Relaxed structures from a DFT study of these cases:
- the etch step (*Ge)2(*GeCl)GeCl + Cl2(g) → (*Ge)(*GeCl)GeCl2 + *GeCl (Cl2 breaking the Ge-Ge back bond) on Ge(100)-(2×1), with one Cl on each dimer atom
- the etch step Cl2(g) → Cl (held as an anion, near the surface but with no covalent bond to it) + Cl (on the site's own Ge and its neighbour Ge), with the surface's Ge-Ge parted (the first reaction of Cl2 near the Ge-Ge back bond of (*Ge)2(*GeCl)GeCl) on Ge(100)-(2×1), with one Cl on each dimer atom

They can include metastable forms and reference structures, such as a clean host or a free molecule. Learned potentials proposed many of the starting structures, and made any amorphous part.

A slab (Cl10Ge56H16), relaxed in r2SCAN+rVV10 with the first 32 atoms held:
82
Lattice="11.3135 0 0 0 11.3135 0 0 0 27.5" pbc="T T F"
H 3.676 0.848 6.005
H 9.331 0.846 6
H 4.809 1.98 6.005
H 10.467 1.982 6
H 0.846 3.674 6
H 6.505 3.676 6.005
H 1.982 4.811 6
H 7.637 4.809 6.005
H 3.674 6.503 6
H 9.333 6.505 6.005
H 4.811 7.639 6
H 10.465 7.637 6.005
H 0.848 9.333 6.005
H 6.503 9.331 6
H 1.98 10.465 6.005
H 7.639 10.467 6
Ge 2.828 0 6.937
Ge 8.485 0 6.937
Ge 0 2.828 6.937
Ge 5.657 2.828 6.937
Ge 2.828 5.657 6.937
Ge 8.485 5.657 6.937
Ge 0 8.485 6.937
Ge 5.657 8.485 6.937
Ge 1.414 1.414 8.351
Ge 7.071 1.414 8.351
Ge 4.243 4.243 8.351
Ge 9.899 4.243 8.351
Ge 1.414 7.071 8.351
Ge 7.071 7.071 8.351
Ge 4.243 9.899 8.351
Ge 9.899 9.899 8.351
Ge 11.294 0.019 9.757
Ge 2.809 2.847 9.757
Ge 8.505 2.809 9.757
Ge 0.02 5.638 9.757
Ge 5.637 5.676 9.757
Ge 2.848 8.466 9.757
Ge 8.466 8.504 9.757
Ge 5.676 11.294 9.757
Ge 4.242 1.413 11.093
Ge 7.071 4.243 11.092
Ge 9.899 7.071 11.093
Ge 1.414 9.899 11.093
Ge 9.9 1.414 11.242
Ge 1.415 4.243 11.242
Ge 4.243 7.072 11.242
Ge 7.071 9.898 11.242
Ge 5.657 2.829 12.465
Ge 8.485 5.657 12.466
Ge 0 8.485 12.468
Ge 2.828 11.312 12.468
Ge 8.486 -0.001 12.695
Ge 0.001 2.829 12.695
Ge 2.83 5.657 12.696
Ge 5.658 8.484 12.698
Ge 1.477 1.353 14.008
Ge 7.01 1.478 14.004
Ge 4.307 4.181 14.008
Ge 9.838 4.306 14.007
Ge 7.134 7.005 14.01
Ge 1.352 7.134 14.009
Ge 9.961 9.836 14.01
Ge 4.183 9.964 14.011
Ge 5.136 0.528 15.258
Ge 3.35 2.309 15.26
Ge 7.967 3.348 15.258
Ge 6.182 5.13 15.263
Ge 10.792 6.18 15.262
Ge 9.007 7.962 15.264
Ge 2.305 9.011 15.259
Ge 0.521 10.794 15.261
Cl 5.652 0.005 17.279
Cl 2.833 2.826 17.282
Cl 8.487 2.82 17.277
Cl 5.667 5.644 17.284
Cl 11.311 5.656 17.282
Cl 2.801 8.477 17.29
Cl 8.483 8.472 17.285
Cl 0.004 11.307 17.284
Cl 5.364 8.515 19.412
Cl 6.841 7.761 20.518

A slab (Cl10Ge56H16), relaxed in r2SCAN+rVV10 with the first 32 atoms held:
82
Lattice="11.3135 0 0 0 11.3135 0 0 0 27.5" pbc="T T F"
H 3.676 0.848 6.005
H 9.331 0.846 6
H 4.809 1.98 6.005
H 10.467 1.982 6
H 0.846 3.674 6
H 6.505 3.676 6.005
H 1.982 4.811 6
H 7.637 4.809 6.005
H 3.674 6.503 6
H 9.333 6.505 6.005
H 4.811 7.639 6
H 10.465 7.637 6.005
H 0.848 9.333 6.005
H 6.503 9.331 6
H 1.98 10.465 6.005
H 7.639 10.467 6
Ge 2.828 0 6.937
Ge 8.485 0 6.937
Ge 0 2.828 6.937
Ge 5.657 2.828 6.937
Ge 2.828 5.657 6.937
Ge 8.485 5.657 6.937
Ge 0 8.485 6.937
Ge 5.657 8.485 6.937
Ge 1.414 1.414 8.351
Ge 7.071 1.414 8.351
Ge 4.243 4.243 8.351
Ge 9.899 4.243 8.351
Ge 1.414 7.071 8.351
Ge 7.071 7.071 8.351
Ge 4.243 9.899 8.351
Ge 9.899 9.899 8.351
Ge 11.294 0.019 9.757
Ge 2.809 2.847 9.757
Ge 8.504 2.809 9.757
Ge 0.019 5.638 9.757
Ge 5.637 5.677 9.757
Ge 2.847 8.466 9.758
Ge 8.466 8.504 9.757
Ge 5.676 11.294 9.757
Ge 4.242 1.413 11.093
Ge 7.071 4.243 11.092
Ge 9.899 7.071 11.093
Ge 1.413 9.899 11.094
Ge 9.899 1.414 11.242
Ge 1.415 4.243 11.242
Ge 4.243 7.072 11.242
Ge 7.071 9.898 11.242
Ge 2.828 -0.001 12.468
Ge 5.656 2.829 12.464
Ge 8.485 5.657 12.467
Ge 11.312 8.486 12.469
Ge 8.485 -0.001 12.695
Ge 0 2.829 12.694
Ge 2.829 5.658 12.695
Ge 5.658 8.484 12.698
Ge 1.477 1.353 14.008
Ge 7.01 1.479 14.004
Ge 4.307 4.181 14.006
Ge 9.838 4.306 14.007
Ge 7.135 7.006 14.011
Ge 1.351 7.134 14.009
Ge 9.96 9.836 14.012
Ge 4.183 9.965 14.011
Ge 5.135 0.53 15.257
Ge 3.349 2.31 15.259
Ge 7.967 3.348 15.259
Ge 6.182 5.129 15.261
Ge 10.792 6.178 15.264
Ge 9.007 7.962 15.267
Ge 2.304 9.013 15.257
Ge 0.52 10.795 15.262
Cl 5.651 0.01 17.277
Cl 2.831 2.827 17.281
Cl 8.486 2.824 17.279
Cl 5.663 5.641 17.281
Cl 0.002 5.653 17.282
Cl 2.797 8.479 17.289
Cl 8.482 8.469 17.289
Cl 0.003 11.308 17.285
Cl 5.312 8.519 19.377
Cl 6.749 7.906 20.616

A slab (Cl10Ge56H16), relaxed in r2SCAN+rVV10 with the first 32 atoms held:
82
Lattice="11.3135 0 0 0 11.3135 0 0 0 27.5" pbc="T T F"
H 3.676 0.848 6.005
H 9.331 0.846 6
H 4.809 1.98 6.005
H 10.467 1.982 6
H 0.846 3.674 6
H 6.505 3.676 6.005
H 1.982 4.811 6
H 7.637 4.809 6.005
H 3.674 6.503 6
H 9.333 6.505 6.005
H 4.811 7.639 6
H 10.465 7.637 6.005
H 0.848 9.333 6.005
H 6.503 9.331 6
H 1.98 10.465 6.005
H 7.639 10.467 6
Ge 2.828 0 6.937
Ge 8.485 0 6.937
Ge 0 2.828 6.937
Ge 5.657 2.828 6.937
Ge 2.828 5.657 6.937
Ge 8.485 5.657 6.937
Ge 0 8.485 6.937
Ge 5.657 8.485 6.937
Ge 1.414 1.414 8.351
Ge 7.071 1.414 8.351
Ge 4.243 4.243 8.351
Ge 9.899 4.243 8.351
Ge 1.414 7.071 8.351
Ge 7.071 7.071 8.351
Ge 4.243 9.899 8.351
Ge 9.899 9.899 8.351
Ge 11.294 0.02 9.756
Ge 2.809 2.849 9.757
Ge 8.504 2.809 9.757
Ge 0.018 5.638 9.756
Ge 5.638 5.676 9.756
Ge 2.848 8.465 9.756
Ge 8.466 8.505 9.756
Ge 5.675 11.294 9.755
Ge 4.243 1.414 11.09
Ge 7.072 4.243 11.092
Ge 9.898 7.073 11.088
Ge 1.414 9.901 11.088
Ge 9.9 1.414 11.241
Ge 1.412 4.243 11.24
Ge 4.246 7.072 11.24
Ge 7.071 9.9 11.24
Ge 2.828 0.001 12.462
Ge 5.658 2.827 12.461
Ge 8.487 5.659 12.464
Ge 11.312 8.489 12.457
Ge 8.483 0 12.695
Ge 11.31 2.83 12.694
Ge 2.828 5.658 12.688
Ge 5.658 8.487 12.694
Ge 1.476 1.353 14.004
Ge 7.01 1.481 14.008
Ge 4.301 4.177 13.997
Ge 9.83 4.304 14.008
Ge 7.135 7.009 14.008
Ge 1.35 7.139 13.993
Ge 9.963 9.834 14.004
Ge 4.178 9.964 14.002
Ge 5.134 0.523 15.254
Ge 3.35 2.306 15.258
Ge 7.957 3.357 15.269
Ge 6.165 5.137 15.25
Ge 10.808 6.168 15.255
Ge 9.015 7.957 15.264
Ge 2.303 9.009 15.253
Ge 0.519 10.793 15.258
Cl 0.112 5.611 17.235
Cl 5.585 5.674 17.247
Cl 5.659 0.001 17.273
Cl 2.838 2.813 17.283
Cl 8.482 2.854 17.289
Cl 2.821 8.493 17.273
Cl 8.475 8.539 17.276
Cl 11.312 11.308 17.281
Cl 8.53 6.162 19.329
Cl 8.664 4.61 20.581

A slab (Cl10Ge56H16), relaxed in r2SCAN+rVV10 with the first 32 atoms held:
82
Lattice="11.3135 0 0 0 11.3135 0 0 0 27.5" pbc="T T F"
H 3.676 0.848 6.005
H 9.331 0.846 6
H 4.809 1.98 6.005
H 10.467 1.982 6
H 0.846 3.674 6
H 6.505 3.676 6.005
H 1.982 4.811 6
H 7.637 4.809 6.005
H 3.674 6.503 6
H 9.333 6.505 6.005
H 4.811 7.639 6
H 10.465 7.637 6.005
H 0.848 9.333 6.005
H 6.503 9.331 6
H 1.98 10.465 6.005
H 7.639 10.467 6
Ge 2.828 0 6.937
Ge 8.485 0 6.937
Ge 0 2.828 6.937
Ge 5.657 2.828 6.937
Ge 2.828 5.657 6.937
Ge 8.485 5.657 6.937
Ge 0 8.485 6.937
Ge 5.657 8.485 6.937
Ge 1.414 1.414 8.351
Ge 7.071 1.414 8.351
Ge 4.243 4.243 8.351
Ge 9.899 4.243 8.351
Ge 1.414 7.071 8.351
Ge 7.071 7.071 8.351
Ge 4.243 9.899 8.351
Ge 9.899 9.899 8.351
Ge 11.299 0.015 9.757
Ge 2.813 2.842 9.757
Ge 8.501 2.814 9.757
Ge 0.014 5.641 9.757
Ge 5.638 5.683 9.758
Ge 2.855 8.466 9.758
Ge 8.459 8.504 9.758
Ge 5.676 11.287 9.758
Ge 4.244 1.402 11.094
Ge 7.07 4.255 11.095
Ge 9.887 7.072 11.095
Ge 1.426 9.898 11.094
Ge 9.89 1.405 11.228
Ge 1.424 4.252 11.228
Ge 4.261 7.089 11.253
Ge 7.053 9.881 11.253
Ge 5.657 2.828 12.451
Ge 8.469 5.673 12.487
Ge 0.001 8.485 12.451
Ge 2.846 11.296 12.487
Ge 0.001 2.828 12.648
Ge 2.845 5.672 12.678
Ge 8.47 11.297 12.679
Ge 5.657 8.485 12.769
Ge 1.464 1.366 13.962
Ge 6.999 1.463 13.985
Ge 4.315 4.193 13.985
Ge 9.851 4.291 13.963
Ge 1.365 7.142 13.985
Ge 9.949 9.827 13.985
Ge 7.144 6.997 14.11
Ge 4.169 9.972 14.11
Ge 3.302 2.353 15.221
Ge 8.012 3.302 15.22
Ge 10.839 6.129 15.221
Ge 0.475 10.84 15.22
Ge 5.105 0.612 15.284
Ge 6.208 5.044 15.284
Ge 9.098 7.933 15.283
Ge 2.216 9.036 15.284
Cl 5.657 8.485 16.634
Cl 11.274 0.107 17.224
Cl 8.592 2.79 17.225
Cl 2.723 2.866 17.225
Cl 0.04 5.551 17.226
Cl 5.618 0.445 17.367
Cl 5.694 5.211 17.366
Cl 8.932 8.447 17.366
Cl 2.385 8.523 17.367
Cl 5.657 8.485 18.628

A slab (Cl10Ge56H16), relaxed in r2SCAN+rVV10 with the first 32 atoms held:
82
Lattice="11.3135 0 0 0 11.3135 0 0 0 27.5" pbc="T T F"
H 3.676 0.848 6.005
H 9.331 0.846 6
H 4.809 1.98 6.005
H 10.467 1.982 6
H 0.846 3.674 6
H 6.505 3.676 6.005
H 1.982 4.811 6
H 7.637 4.809 6.005
H 3.674 6.503 6
H 9.333 6.505 6.005
H 4.811 7.639 6
H 10.465 7.637 6.005
H 0.848 9.333 6.005
H 6.503 9.331 6
H 1.98 10.465 6.005
H 7.639 10.467 6
Ge 2.828 0 6.937
Ge 8.485 0 6.937
Ge 0 2.828 6.937
Ge 5.657 2.828 6.937
Ge 2.828 5.657 6.937
Ge 8.485 5.657 6.937
Ge 0 8.485 6.937
Ge 5.657 8.485 6.937
Ge 1.414 1.414 8.351
Ge 7.071 1.414 8.351
Ge 4.243 4.243 8.351
Ge 9.899 4.243 8.351
Ge 1.414 7.071 8.351
Ge 7.071 7.071 8.351
Ge 4.243 9.899 8.351
Ge 9.899 9.899 8.351
Ge 11.294 0.019 9.757
Ge 2.809 2.848 9.756
Ge 8.504 2.809 9.756
Ge 0.02 5.637 9.757
Ge 5.637 5.677 9.757
Ge 2.848 8.464 9.756
Ge 8.465 8.505 9.756
Ge 5.676 11.294 9.757
Ge 4.243 1.416 11.092
Ge 7.071 4.243 11.091
Ge 9.9 7.074 11.089
Ge 1.414 9.897 11.09
Ge 9.897 1.414 11.239
Ge 1.416 4.243 11.241
Ge 4.244 7.072 11.242
Ge 7.071 9.898 11.242
Ge 5.656 2.831 12.466
Ge 8.487 5.659 12.46
Ge 0 8.486 12.465
Ge 2.83 11.31 12.461
Ge 8.483 0 12.694
Ge -0.001 2.828 12.689
Ge 2.83 5.658 12.696
Ge 5.656 8.485 12.697
Ge 1.473 1.347 13.995
Ge 7.005 1.476 14.006
Ge 4.304 4.179 14.011
Ge 9.839 4.31 13.998
Ge 7.136 7.007 14.006
Ge 1.351 7.134 14.006
Ge 9.962 9.837 14.006
Ge 4.18 9.965 14.009
Ge 5.128 0.529 15.264
Ge 3.337 2.306 15.253
Ge 7.977 3.343 15.254
Ge 6.189 5.125 15.257
Ge 10.791 6.179 15.259
Ge 9.008 7.964 15.259
Ge 2.306 9.008 15.257
Ge 0.522 10.791 15.259
Cl 8.56 2.808 17.249
Cl 5.649 0.025 17.288
Cl 2.756 2.838 17.25
Cl 5.664 5.699 17.274
Cl 11.31 5.668 17.281
Cl 2.827 8.486 17.276
Cl 8.486 8.487 17.279
Cl 0.007 11.302 17.282
Cl 5.665 3.359 19.358
Cl 5.602 1.861 20.681

A slab (Cl10Ge56H16), relaxed in r2SCAN+rVV10 with the first 32 atoms held:
82
Lattice="11.3135 0 0 0 11.3135 0 0 0 27.5" pbc="T T F"
H 3.676 0.848 6.005
H 9.331 0.846 6
H 4.809 1.98 6.005
H 10.467 1.982 6
H 0.846 3.674 6
H 6.505 3.676 6.005
H 1.982 4.811 6
H 7.637 4.809 6.005
H 3.674 6.503 6
H 9.333 6.505 6.005
H 4.811 7.639 6
H 10.465 7.637 6.005
H 0.848 9.333 6.005
H 6.503 9.331 6
H 1.98 10.465 6.005
H 7.639 10.467 6
Ge 2.828 0 6.937
Ge 8.485 0 6.937
Ge 0 2.828 6.937
Ge 5.657 2.828 6.937
Ge 2.828 5.657 6.937
Ge 8.485 5.657 6.937
Ge 0 8.485 6.937
Ge 5.657 8.485 6.937
Ge 1.414 1.414 8.351
Ge 7.071 1.414 8.351
Ge 4.243 4.243 8.351
Ge 9.899 4.243 8.351
Ge 1.414 7.071 8.351
Ge 7.071 7.071 8.351
Ge 4.243 9.899 8.351
Ge 9.899 9.899 8.351
Ge 5.655 0.031 9.728
Ge 8.488 8.473 9.732
Ge 11.289 0.019 9.753
Ge 8.499 2.815 9.769
Ge 2.811 2.857 9.757
Ge 0.016 5.636 9.806
Ge 5.638 5.666 9.765
Ge 2.857 8.444 9.755
Ge 4.228 1.438 11.116
Ge 7.031 4.211 11.129
Ge 1.399 9.867 11.059
Ge 7.115 9.954 11.089
Ge 9.914 1.434 11.243
Ge 9.83 7.033 11.171
Ge 1.486 4.26 11.29
Ge 4.262 7.06 11.26
Ge 2.778 11.312 12.416
Ge 0.023 8.435 12.457
Ge 5.674 8.643 12.509
Ge 5.669 2.79 12.557
Ge 8.344 5.629 12.597
Ge 8.525 11.239 12.621
Ge 0.015 2.862 12.692
Ge 2.952 5.616 12.828
Ge 4.149 9.959 13.904
Ge 1.467 1.34 13.975
Ge 7.008 1.281 13.957
Ge 9.82 4.292 14.033
Ge 1.35 7.074 14.019
Ge 7.097 7.341 13.981
Ge 10.027 9.834 13.975
Ge 4.465 4.12 14.265
Ge 2.327 8.966 15.188
Ge 5.106 0.407 15.28
Ge 3.307 2.221 15.302
Ge 8.252 2.891 15.251
Ge 10.76 6.176 15.307
Cl 5.313 7.102 15.317
Ge 9.052 8.045 15.303
Ge 0.585 10.759 15.256
Ge 6.356 4.189 16.082
Cl 9.236 1.989 16.934
Cl 2.312 2.722 17.15
Cl 7.447 5.707 17.207
Cl 2.828 8.459 17.22
Cl 5.683 10.895 17.176
Cl 11.277 5.706 17.337
Cl 8.659 8.807 17.267
Cl 0.271 11.023 17.364
Cl 5.583 3.023 17.726
